Relaxed crystal structures

BiB3O6 (C2), relaxed in HSE06+D3:
{"group": "C2", "cell": {"a": 7.118, "b": 4.939, "c": 6.49, "beta": 105.03}, "sites": [["Bi", "2b", 0, 0.306, 0.5], ["B", "2a", 0, 0.0089, 0], ["B", "4c", 0.2517, 0.3561, 0.1948], ["O", "4c", 0.0918, 0.188, 0.1829], ["O", "4c", 0.3543, 0.3384, 0.0495], ["O", "4c", 0.2929, 0.5047, 0.3776]]}

Bi2ZnB2O7 (P-421m), relaxed in HSE06+D3:
{"group": "P-42_1m", "cell": {"a": 7.533, "c": 4.748}, "sites": [["Bi", "4e", 0.1729, 0.6729, 0.4875], ["Zn", "2a", 0, 0, 0], ["B", "4e", 0.3635, 0.8635, 0.93], ["O", "2c", 0, 0.5, 0.1263], ["O", "4e", 0.337, 0.837, 0.2247], ["O", "8f", 0.0755, 0.201, 0.2252]]}

KBi(BO3)2 (R-3), relaxed in HSE06+D3:
{"group": "R-3", "cell": {"a": 4.95, "c": 18.342}, "sites": [["K", "3a", 0, 0, 0], ["Bi", "3b", 0, 0, 0.5], ["B", "6c", 0, 0, 0.229], ["O", "18f", 0.2565, 0.9634, 0.2323]]}

TlBi2B5O12 (Pnma), relaxed in HSE06+D3:
{"group": "Pnma", "cell": {"a": 6.54, "b": 7.935, "c": 18.281}, "sites": [["Tl", "4c", 0.033, 0.25, 0.1734], ["Bi", "8d", 0.0283, 0.5202, 0.6001], ["B", "4c", 0.212, 0.25, 0.9918], ["B", "4c", 0.3357, 0.25, 0.4704], ["B", "4c", 0.419, 0.25, 0.5992], ["B", "8d", 0.0357, 0.5994, 0.2121], ["O", "4c", 0.0373, 0.25, 0.0468], ["O", "4c", 0.1275, 0.25, 0.9199], ["O", "4c", 0.2069, 0.25, 0.4107], ["O", "4c", 0.2685, 0.25, 0.5405], ["O", "4c", 0.3441, 0.25, 0.1441], ["O", "4c", 0.4966, 0.25, 0.748], ["O", "8d", 0.1292, 0.5985, 0.1445], ["O", "8d", -0.0355, 0.0431, 0.242], ["O", "8d", 0.1667, 0.5964, 0.5025]]}

Bi3B5O12 (Pnma), no spin, relaxed in HSE06+D3:
{"group": "Pnma", "cell": {"a": 6.5, "b": 7.698, "c": 18.445}, "sites": [["Bi", "4c", 0.0386, 0.25, 0.1849], ["Bi", "8d", 0.0137, 0.5162, 0.5961], ["B", "4c", 0.2043, 0.25, 0.9886], ["B", "4c", 0.3321, 0.25, 0.4817], ["B", "4c", 0.4353, 0.25, 0.6108], ["B", "8d", 0.1257, 0.5957, 0.2306], ["O", "4c", 0.0295, 0.25, 0.0399], ["O", "4c", 0.1383, 0.25, 0.9142], ["O", "4c", 0.1853, 0.25, 0.4271], ["O", "4c", 0.2763, 0.25, 0.5533], ["O", "4c", 0.3389, 0.25, 0.1463], ["O", "4c", 0.3827, 0.25, 0.7684], ["O", "8d", 0.1122, 0.5937, 0.1565], ["O", "8d", 0.1448, 0.0568, 0.2655], ["O", "8d", 0.173, 0.5918, 0.501]]}

TlBi5B10O24 (P-1), relaxed in HSE06+D3:
{"group": "P-1", "cell": {"a": 6.515, "b": 7.733, "c": 18.202, "alpha": 91.48, "beta": 89.92, "gamma": 88.58}, "sites": [["Tl", "2i", 0.0106, 0.5297, 0.5937], ["Bi", "2i", 0.0387, 0.273, 0.1881], ["Bi", "2i", 0.5448, 0.2743, 0.3159], ["Bi", "2i", -0.0066, 0.9856, 0.5964], ["Bi", "2i", 0.5173, 0.5072, 0.9029], ["Bi", "2i", 0.5108, 0.9738, 0.9028], ["B", "2i", 0.2039, 0.2538, 0.9884], ["B", "2i", 0.7091, 0.254, 0.52], ["B", "2i", 0.3468, 0.2415, 0.4803], ["B", "2i", 0.8324, 0.2536, 0.0189], ["B", "2i", 0.424, 0.2285, 0.6117], ["B", "2i", 0.9352, 0.2413, 0.888], ["B", "2i", 0.1202, 0.6202, 0.2362], ["B", "2i", 0.1253, 0.9263, 0.2308], ["B", "2i", 0.6344, 0.6136, 0.2673], ["B", "2i", 0.6323, 0.9218, 0.2694], ["O", "2i", 0.0292, 0.2592, 0.0408], ["O", "2i", 0.5465, 0.2675, 0.464], ["O", "2i", 0.1373, 0.2478, 0.9131], ["O", "2i", 0.6321, 0.2241, 0.5918], ["O", "2i", 0.2156, 0.2257, 0.4217], ["O", "2i", 0.6854, 0.2536, 0.0741], ["O", "2i", 0.2782, 0.2303, 0.5509], ["O", "2i", 0.7769, 0.2477, 0.9463], ["O", "2i", 0.3387, 0.2659, 0.1492], ["O", "2i", 0.8508, 0.27, 0.3508], ["O", "2i", 0.3817, 0.2331, 0.7698], ["O", "2i", 0.8909, 0.2209, 0.7285], ["O", "2i", 0.1168, 0.6081, 0.1608], ["O", "2i", 0.1077, 0.9199, 0.1561], ["O", "2i", 0.6351, 0.6137, 0.3424], ["O", "2i", 0.6239, 0.9259, 0.3442], ["O", "2i", 0.1543, 0.0793, 0.2653], ["O", "2i", 0.1314, 0.4731, 0.2743], ["O", "2i", 0.6514, 0.0729, 0.235], ["O", "2i", 0.6448, 0.4595, 0.2312], ["O", "2i", 0.1776, 0.5826, 0.4822], ["O", "2i", 0.1534, 0.8925, 0.5003], ["O", "2i", 0.6748, 0.59, 0.9993], ["O", "2i", 0.6721, 0.9049, 0.9988]]}

TlBi5B10O24 (Pc), relaxed in HSE06+D3:
{"group": "Pc", "cell": {"a": 7.766, "b": 18.045, "c": 6.523, "beta": 88.58}, "sites": [["Tl", "2a", 0.5189, 0.3493, 0.0147], ["Bi", "2a", 0.4849, 0.1584, 0.9853], ["Bi", "2a", 0.9751, 0.3506, 1.0068], ["Bi", "2a", 0.0194, 0.1553, 0.9894], ["Bi", "2a", 0.2576, 0.0648, 0.5418], ["Bi", "2a", 0.7151, 0.4368, 0.4637], ["B", "2a", 0.2532, 0.2688, 0.704], ["B", "2a", 0.2559, 0.2345, 0.334], ["B", "2a", 0.2377, 0.3657, 0.4274], ["B", "2a", 0.37, 0.4924, 0.3831], ["B", "2a", 0.0662, 0.4819, 0.3828], ["B", "2a", 0.7427, 0.2394, 0.294], ["B", "2a", 0.7544, 0.2735, 0.6628], ["B", "2a", 0.755, 0.1407, 0.5687], ["B", "2a", 0.6024, 0.0183, 0.6252], ["B", "2a", 0.9088, 0.0193, 0.6272], ["O", "2a", 0.267, 0.2146, 0.533], ["O", "2a", 0.249, 0.3433, 0.6318], ["O", "2a", 0.2485, 0.1779, 0.1902], ["O", "2a", 0.2447, 0.3069, 0.2732], ["O", "2a", 0.4071, 0.2604, 0.8353], ["O", "2a", 0.0958, 0.2532, 0.8265], ["O", "2a", 0.3856, 0.4171, 0.3674], ["O", "2a", 0.0747, 0.4069, 0.3901], ["O", "2a", 0.2117, 0.5248, 0.4096], ["O", "2a", 0.9145, 0.5155, 0.3541], ["O", "2a", 0.5154, 0.5333, 0.3782], ["O", "2a", 0.7431, 0.2941, 0.4646], ["O", "2a", 0.7578, 0.1645, 0.3652], ["O", "2a", 0.7622, 0.3307, 0.8008], ["O", "2a", 0.7525, 0.2007, 0.723], ["O", "2a", 0.5812, 0.2487, 0.1853], ["O", "2a", 0.8949, 0.254, 0.1618], ["O", "2a", 0.5997, 0.094, 0.6184], ["O", "2a", 0.91, 0.095, 0.6172], ["O", "2a", 0.7565, 0.9802, 0.6136], ["O", "2a", 0.0601, 0.9839, 0.6476], ["O", "2a", 0.4507, 0.9821, 0.6406], ["O", "2a", 0.2529, 0.105, 0.8389], ["O", "2a", 0.7286, 0.406, 0.1599]]}

TlBi5B10O24 (Pm), relaxed in HSE06+D3:
{"group": "Pm", "cell": {"a": 6.52, "b": 7.781, "c": 18, "beta": 89.08}, "sites": [["Tl", "2c", 0.0006, 0.2794, 0.6016], ["Bi", "1a", 0.0385, 0, 0.1876], ["Bi", "1a", 0.5369, 0, 0.316], ["Bi", "1b", 0.9748, 0.5, 0.8041], ["Bi", "1b", 0.4528, 0.5, 0.6854], ["Bi", "2c", 0.5251, 0.2674, 0.8995], ["Bi", "2c", 0.9755, 0.2323, 0.4103], ["Bi", "2c", 0.4875, 0.2321, 0.0954], ["B", "1a", 0.2102, 0, 0.9848], ["B", "1a", 0.6895, 0, 0.5238], ["B", "1b", 0.8033, 0.5, 0.0088], ["B", "1b", 0.2832, 0.5, 0.4893], ["B", "1a", 0.3234, 0, 0.4829], ["B", "1a", 0.8377, 0, 0.0156], ["B", "1b", 0.6503, 0.5, 0.5252], ["B", "1b", 0.1753, 0.5, 0.9767], ["B", "1a", 0.3922, 0, 0.614], ["B", "1a", 0.9451, 0, 0.8835], ["B", "1b", 0.5635, 0.5, 0.3914], ["B", "1b", 0.0709, 0.5, 0.1093], ["B", "2c", 0.1212, 0.3471, 0.232], ["B", "2c", 0.625, 0.3468, 0.2694], ["B", "2c", 0.8886, 0.15, 0.7601], ["B", "2c", 0.3593, 0.1532, 0.7346], ["O", "1a", 0.0337, 0, 0.0375], ["O", "1a", 0.5268, 0, 0.4661], ["O", "1b", 0.979, 0.5, 0.9546], ["O", "1b", 0.4488, 0.5, 0.5447], ["O", "1a", 0.1457, 0, 0.9085], ["O", "1a", 0.6022, 0, 0.5966], ["O", "1b", 0.8692, 0.5, 0.0844], ["O", "1b", 0.3585, 0.5, 0.4142], ["O", "1a", 0.1854, 0, 0.4251], ["O", "1a", 0.6878, 0, 0.071], ["O", "1b", 0.7818, 0.5, 0.583], ["O", "1b", 0.3245, 0.5, 0.9209], ["O", "1a", 0.2495, 0, 0.5538], ["O", "1a", 0.7853, 0, 0.9419], ["O", "1b", 0.7142, 0.5, 0.452], ["O", "1b", 0.2297, 0.5, 0.0498], ["O", "1a", 0.3393, 0, 0.1472], ["O", "1a", 0.8307, 0, 0.3567], ["O", "1b", 0.6729, 0.5, 0.8429], ["O", "1b", 0.1449, 0.5, 0.6615], ["O", "1a", 0.398, 0, 0.7706], ["O", "1a", 0.9122, 0, 0.7211], ["O", "1b", 0.6132, 0.5, 0.2307], ["O", "1b", 0.1056, 0.5, 0.2705], ["O", "2c", 0.1175, 0.3451, 0.1559], ["O", "2c", 0.615, 0.3451, 0.3452], ["O", "2c", 0.8988, 0.1554, 0.8354], ["O", "2c", 0.3333, 0.1553, 0.6594], ["O", "2c", 0.1378, 0.1963, 0.2681], ["O", "2c", 0.643, 0.1953, 0.2335], ["O", "2c", 0.8625, 0.2964, 0.7214], ["O", "2c", 0.352, 0.3034, 0.7713], ["O", "2c", 0.1646, 0.3419, 0.5011], ["O", "2c", 0.681, 0.3437, 0.9964], ["O", "2c", 0.8205, 0.1549, 0.513], ["O", "2c", 0.3322, 0.1568, -0.0025]]}

Bi2CuB2O7 (P-421m), relaxed in HSE06+D3:
{"group": "P-42_1m", "cell": {"a": 7.612, "c": 4.649}, "sites": [["Bi", "4e", 0.1744, 0.6744, 0.4928], ["Cu", "2a", 0, 0, 0], ["B", "4e", 0.3664, 0.8664, 0.9403], ["O", "2c", 0, 0.5, 0.128], ["O", "4e", 0.344, 0.844, 0.2434], ["O", "8f", 0.0755, 0.2036, 0.2092]]}

BiB3O6 (Pca21), relaxed in HSE06+D3:
{"group": "Pca2_1", "cell": {"a": 18.309, "b": 4.421, "c": 4.253}, "sites": [["Bi", "4a", 0.162, 0.1591, 0], ["B", "4a", 0.0016, 0.825, 0.0766], ["B", "4a", 0.0725, 0.6722, 0.5502], ["B", "4a", 0.2129, 0.6361, 0.5278], ["O", "4a", 0.0176, 0.8711, 0.7221], ["O", "4a", 0.0607, 0.3606, 0.6256], ["O", "4a", 0.0683, 0.7358, 0.2188], ["O", "4a", 0.1458, 0.7599, 0.661], ["O", "4a", 0.2117, 0.31, 0.5365], ["O", "4a", 0.2239, 0.7487, 0.208]]}

TlBi5B10O24 (P21), relaxed in HSE06+D3:
{"group": "P2_1", "cell": {"a": 17.997, "b": 6.53, "c": 7.786, "beta": 90.62}, "sites": [["Tl", "2a", 0.3519, 0.0193, 0.289], ["Bi", "2a", 0.1604, 0.9904, 0.2309], ["Bi", "2a", 0.3496, 1.0073, 0.7415], ["Bi", "2a", 0.1539, 0.9842, 0.7669], ["Bi", "2a", 0.0643, 0.5435, 0.0012], ["Bi", "2a", 0.4375, 0.4656, 0.5173], ["B", "2a", 0.2685, 0.7058, 0.0042], ["B", "2a", 0.2334, 0.3374, 1.0005], ["B", "2a", 0.3648, 0.4274, 0.9933], ["B", "2a", 0.4819, 0.3748, 0.1659], ["B", "2a", 0.492, 0.3938, 0.8636], ["B", "2a", 0.2405, 0.2935, 0.5002], ["B", "2a", 0.2744, 0.663, 0.5126], ["B", "2a", 0.1415, 0.5683, 0.501], ["B", "2a", 0.0194, 0.6267, 0.3462], ["B", "2a", 0.019, 0.6263, 0.6519], ["O", "2a", 0.2141, 0.5357, 0.0209], ["O", "2a", 0.3434, 0.6327, 0.9957], ["O", "2a", 0.1771, 0.1924, 0.9976], ["O", "2a", 0.3053, 0.2782, 0.9771], ["O", "2a", 0.2622, 0.8419, 0.1567], ["O", "2a", 0.251, 0.8215, 0.8465], ["O", "2a", 0.4065, 0.3628, 0.1531], ["O", "2a", 0.4167, 0.3878, 0.8437], ["O", "2a", 0.5242, 0.4151, 0.0221], ["O", "2a", 0.5336, 0.3848, 0.7196], ["O", "2a", 0.5163, 0.3519, 0.3176], ["O", "2a", 0.2952, 0.4639, 0.5145], ["O", "2a", 0.1654, 0.3648, 0.5054], ["O", "2a", 0.3317, 0.8014, 0.5194], ["O", "2a", 0.2016, 0.7223, 0.5006], ["O", "2a", 0.2526, 0.1916, 0.3331], ["O", "2a", 0.2526, 0.1546, 0.6454], ["O", "2a", 0.0952, 0.6157, 0.3455], ["O", "2a", 0.0951, 0.6194, 0.6551], ["O", "2a", 0.9805, 0.6137, 0.4978], ["O", "2a", 0.983, 0.6445, 0.8019], ["O", "2a", 0.9834, 0.6465, 0.1943], ["O", "2a", 0.1042, 0.8411, 0.0004], ["O", "2a", 0.4077, 0.1616, 0.5165]]}
